Relaxed structures: P4/nmm LaOBr(001) on F-43m AlP(110)

6 cells of LaOBr(001) on 5 of AlP(110), with [120] along [1-11]; the film is strained by +4.2% and −1.7% in the plane and −1.5% along its normal. The learned potential PET-MAD placed the film on the substrate, for up to three pairs of terminations. DFT then relaxed up to 6 Å on each side of the interface, with the rest of the substrate held and the rest of the film rigid, and the same atoms of each slab alone.

The interface (50 Al, 36 Br, 36 La, 36 O and 50 P atoms), relaxed in r2SCAN+rVV10:
208
Lattice="-7.7267 5.4636 0 -3.8633 -10.9272 0 0 0 53.76" pbc="T T F"
P -3.868 -9.705 6.613
P -7.732 -4.241 6.613
P -3.868 -4.241 6.613
P -7.732 1.223 6.613
P -3.868 1.223 6.613
Al -5.799 -8.601 7.221
Al -9.663 -3.137 7.221
Al -5.799 -3.137 7.221
Al -1.936 -3.137 7.221
Al -5.799 2.326 7.221
Al -3.864 -10.924 8.635
Al -7.728 -5.461 8.635
Al -3.864 -5.461 8.635
Al -7.728 0.003 8.635
Al -3.864 0.003 8.635
P -5.797 -6.829 8.73
P -9.66 -1.365 8.73
P -5.797 -1.365 8.73
P -1.934 -1.365 8.73
P -5.797 4.099 8.73
P -3.863 -9.585 10.628
P -7.727 -4.122 10.628
P -3.863 -4.122 10.628
P -7.727 1.342 10.628
P -3.863 1.342 10.628
Al -5.794 -8.21 10.667
Al -9.657 -2.747 10.667
Al -5.794 -2.747 10.667
Al -1.93 -2.747 10.667
Al -5.794 2.717 10.667
P -5.795 -6.83 12.575
Al -7.727 -5.464 12.575
Al -3.863 -5.464 12.575
P -9.658 -1.366 12.575
P -5.795 -1.366 12.575
P -1.932 -1.366 12.575
Al -7.727 0 12.575
Al -3.863 0 12.575
Al 0 0 12.575
P -5.795 4.098 12.575
P -3.863 -9.561 14.507
Al -5.795 -8.195 14.507
P -7.727 -4.098 14.507
P -3.863 -4.098 14.507
Al -9.658 -2.732 14.507
Al -5.795 -2.732 14.507
Al -1.932 -2.732 14.507
P -7.727 1.366 14.507
P -3.863 1.366 14.507
Al -5.795 2.732 14.507
P -5.795 -6.83 16.438
Al -7.727 -5.464 16.438
Al -3.863 -5.464 16.438
P -9.658 -1.366 16.438
P -5.795 -1.366 16.438
P -1.932 -1.366 16.438
Al -7.727 0 16.438
Al -3.863 0 16.438
Al 0 0 16.438
P -5.795 4.098 16.438
P -3.863 -9.561 18.37
Al -5.795 -8.195 18.37
P -7.727 -4.098 18.37
P -3.863 -4.098 18.37
Al -9.658 -2.732 18.37
Al -5.795 -2.732 18.37
Al -1.932 -2.732 18.37
P -7.727 1.366 18.37
P -3.863 1.366 18.37
Al -5.795 2.732 18.37
P -5.797 -6.846 20.313
Al -7.727 -5.465 20.292
Al -3.868 -5.463 20.295
P -9.663 -1.381 20.325
P -5.794 -1.396 20.334
P -1.929 -1.39 20.314
Al -7.724 -0.012 20.292
Al -3.865 -0.017 20.283
P -5.793 4.074 20.325
Al -7.724 5.455 20.288
P -3.864 -9.542 22.225
P -7.726 -4.072 22.237
P -7.727 1.364 22.24
P -3.865 1.374 22.216
Al -5.805 -8.179 22.297
P -3.86 -4.089 22.251
Al -9.663 -2.709 22.321
Al -5.788 -2.706 22.349
Al -1.922 -2.715 22.305
Al -5.796 2.744 22.321
Al -7.74 -5.846 23.738
Al -3.87 -5.864 23.764
Al -7.734 -0.371 23.802
Al -3.846 -0.363 23.76
Al -7.713 5.099 23.757
P -5.819 -6.978 24.32
P -1.911 -1.498 24.316
P -5.797 3.959 24.34
P -9.665 -1.523 24.37
P -5.779 -1.472 24.377
Br -10.658 -5.115 27.443
Br -6.739 -3.402 27.477
Br -8.586 0.371 27.462
Br -4.691 2.108 27.477
Br -4.674 -6.923 27.582
Br -2.915 -1.492 27.596
La -9.586 -2.403 29.03
La -5.721 -0.587 29.047
La -7.647 -6.051 29.063
La -3.791 -4.225 29.078
La -1.863 1.237 29.064
La -7.654 3.056 29.061
O -3.783 -8.782 30.225
O -6.684 -7.868 30.23
O -2.803 -6.045 30.231
O -5.727 -5.138 30.238
O -8.634 -4.231 30.211
O -1.853 -3.318 30.229
O -4.777 -2.409 30.237
O -7.657 -1.496 30.2
O -0.894 -0.585 30.228
O -3.798 0.331 30.244
O -6.683 1.238 30.221
O -5.725 3.97 30.201
La -4.748 -6.962 31.393
La -10.551 -5.134 31.392
La -6.698 -3.313 31.394
La -2.828 -1.492 31.395
La -8.615 0.321 31.396
La -4.76 2.146 31.397
Br -7.654 -6.048 32.868
Br -3.791 -4.227 32.868
Br -9.586 -2.405 32.868
Br -5.723 -0.584 32.868
Br -1.859 1.237 32.868
Br -7.654 3.058 32.868
Br -4.757 -6.958 34.854
Br -10.552 -5.137 34.854
Br -6.688 -3.316 34.854
Br -2.825 -1.495 34.854
Br -8.62 0.326 34.854
Br -4.757 2.148 34.854
La -7.655 -6.047 36.333
La -3.791 -4.226 36.333
La -9.587 -2.405 36.333
La -5.723 -0.584 36.333
La -1.86 1.237 36.333
La -7.655 3.059 36.333
O -3.793 -8.779 37.505
O -6.689 -7.868 37.507
O -2.825 -6.047 37.507
O -5.725 -5.137 37.505
O -8.62 -4.226 37.507
O -1.861 -3.316 37.505
O -4.757 -2.405 37.507
O -7.656 -1.495 37.505
O -0.894 -0.584 37.507
O -3.793 0.327 37.505
O -6.689 1.238 37.507
O -5.725 3.969 37.505
La -4.756 -6.956 38.678
La -10.551 -5.135 38.678
La -6.687 -3.314 38.678
La -2.824 -1.493 38.678
La -8.619 0.328 38.678
La -4.756 2.15 38.678
Br -7.654 -6.048 40.158
Br -3.791 -4.227 40.158
Br -9.586 -2.405 40.158
Br -5.723 -0.584 40.158
Br -1.859 1.237 40.158
Br -7.654 3.058 40.158
Br -4.757 -6.958 42.144
Br -10.552 -5.137 42.144
Br -6.688 -3.316 42.144
Br -2.825 -1.495 42.144
Br -8.62 0.326 42.144
Br -4.757 2.148 42.144
La -7.652 -6.045 43.62
La -3.789 -4.224 43.62
La -9.584 -2.402 43.62
La -5.72 -0.581 43.62
La -1.857 1.24 43.62
La -7.652 3.061 43.62
O -3.787 -8.779 44.797
O -6.684 -7.867 44.8
O -2.821 -6.046 44.8
O -5.719 -5.137 44.797
O -8.616 -4.225 44.8
O -1.856 -3.316 44.797
O -4.752 -2.404 44.8
O -7.651 -1.494 44.797
O -0.889 -0.583 44.8
O -3.787 0.327 44.797
O -6.684 1.239 44.8
O -5.719 3.969 44.797
La -4.752 -6.955 45.97
La -10.547 -5.134 45.97
La -6.684 -3.312 45.97
La -2.821 -1.491 45.97
La -8.616 0.33 45.97
La -4.752 2.151 45.97
Br -7.657 -6.047 47.546
Br -3.793 -4.226 47.546
Br -9.588 -2.405 47.546
Br -5.725 -0.584 47.546
Br -1.862 1.238 47.546
Br -7.657 3.059 47.546

The strained slab of P4/nmm LaOBr(001) alone (36 Br, 36 La and 36 O atoms), relaxed in r2SCAN+rVV10:
108
Lattice="-7.7267 5.4636 0 -3.8633 -10.9272 0 0 0 33.6" pbc="T T F"
Br -4.797 -6.964 6.771
Br -10.592 -5.143 6.771
Br -6.728 -3.322 6.771
Br -2.865 -1.5 6.771
Br -8.66 0.321 6.771
Br -4.797 2.142 6.771
La -7.693 -6.053 8.342
La -3.83 -4.231 8.342
La -9.625 -2.41 8.342
La -5.762 -0.589 8.342
La -1.898 1.232 8.342
La -7.693 3.053 8.342
O -3.83 -8.785 9.509
O -6.728 -7.875 9.512
O -2.865 -6.053 9.512
O -5.762 -5.143 9.509
O -8.659 -4.232 9.512
O -1.899 -3.321 9.509
O -4.796 -2.411 9.512
O -7.694 -1.5 9.509
O -0.933 -0.59 9.512
O -3.83 0.321 9.509
O -6.728 1.231 9.512
O -5.762 3.964 9.509
La -4.796 -6.963 10.681
La -10.591 -5.142 10.681
La -6.728 -3.321 10.681
La -2.864 -1.5 10.681
La -8.659 0.321 10.681
La -4.796 2.143 10.681
Br -7.695 -6.053 12.161
Br -3.831 -4.232 12.161
Br -9.626 -2.411 12.161
Br -5.763 -0.59 12.161
Br -1.9 1.231 12.161
Br -7.695 3.052 12.161
Br -4.797 -6.964 14.147
Br -10.592 -5.143 14.147
Br -6.729 -3.322 14.147
Br -2.865 -1.5 14.147
Br -8.66 0.321 14.147
Br -4.797 2.142 14.147
La -7.695 -6.053 15.626
La -3.832 -4.232 15.626
La -9.627 -2.411 15.626
La -5.763 -0.589 15.626
La -1.9 1.232 15.626
La -7.695 3.053 15.626
O -3.833 -8.785 16.798
O -6.729 -7.874 16.801
O -2.866 -6.053 16.801
O -5.765 -5.143 16.798
O -8.661 -4.232 16.801
O -1.901 -3.321 16.798
O -4.797 -2.41 16.801
O -7.697 -1.5 16.798
O -0.934 -0.589 16.801
O -3.833 0.321 16.798
O -6.729 1.232 16.801
O -5.765 3.963 16.798
La -4.796 -6.962 17.971
La -10.591 -5.141 17.971
La -6.728 -3.32 17.971
La -2.864 -1.499 17.971
La -8.659 0.323 17.971
La -4.796 2.144 17.971
Br -7.695 -6.053 19.451
Br -3.831 -4.232 19.451
Br -9.626 -2.411 19.451
Br -5.763 -0.59 19.451
Br -1.9 1.231 19.451
Br -7.695 3.052 19.451
Br -4.797 -6.964 21.437
Br -10.592 -5.143 21.437
Br -6.729 -3.322 21.437
Br -2.865 -1.5 21.437
Br -8.66 0.321 21.437
Br -4.797 2.142 21.437
La -7.692 -6.051 22.913
La -3.829 -4.229 22.913
La -9.624 -2.408 22.913
La -5.761 -0.587 22.913
La -1.897 1.234 22.913
La -7.692 3.055 22.913
O -3.828 -8.785 24.09
O -6.724 -7.873 24.094
O -2.861 -6.052 24.094
O -5.759 -5.143 24.09
O -8.656 -4.231 24.094
O -1.896 -3.321 24.09
O -4.792 -2.41 24.094
O -7.691 -1.5 24.09
O -0.929 -0.588 24.094
O -3.828 0.321 24.09
O -6.724 1.233 24.094
O -5.759 3.964 24.09
La -4.793 -6.961 25.263
La -10.588 -5.139 25.263
La -6.724 -3.318 25.263
La -2.861 -1.497 25.263
La -8.656 0.324 25.263
La -4.793 2.146 25.263
Br -7.697 -6.053 26.839
Br -3.833 -4.232 26.839
Br -9.629 -2.411 26.839
Br -5.765 -0.589 26.839
Br -1.902 1.232 26.839
Br -7.697 3.053 26.839
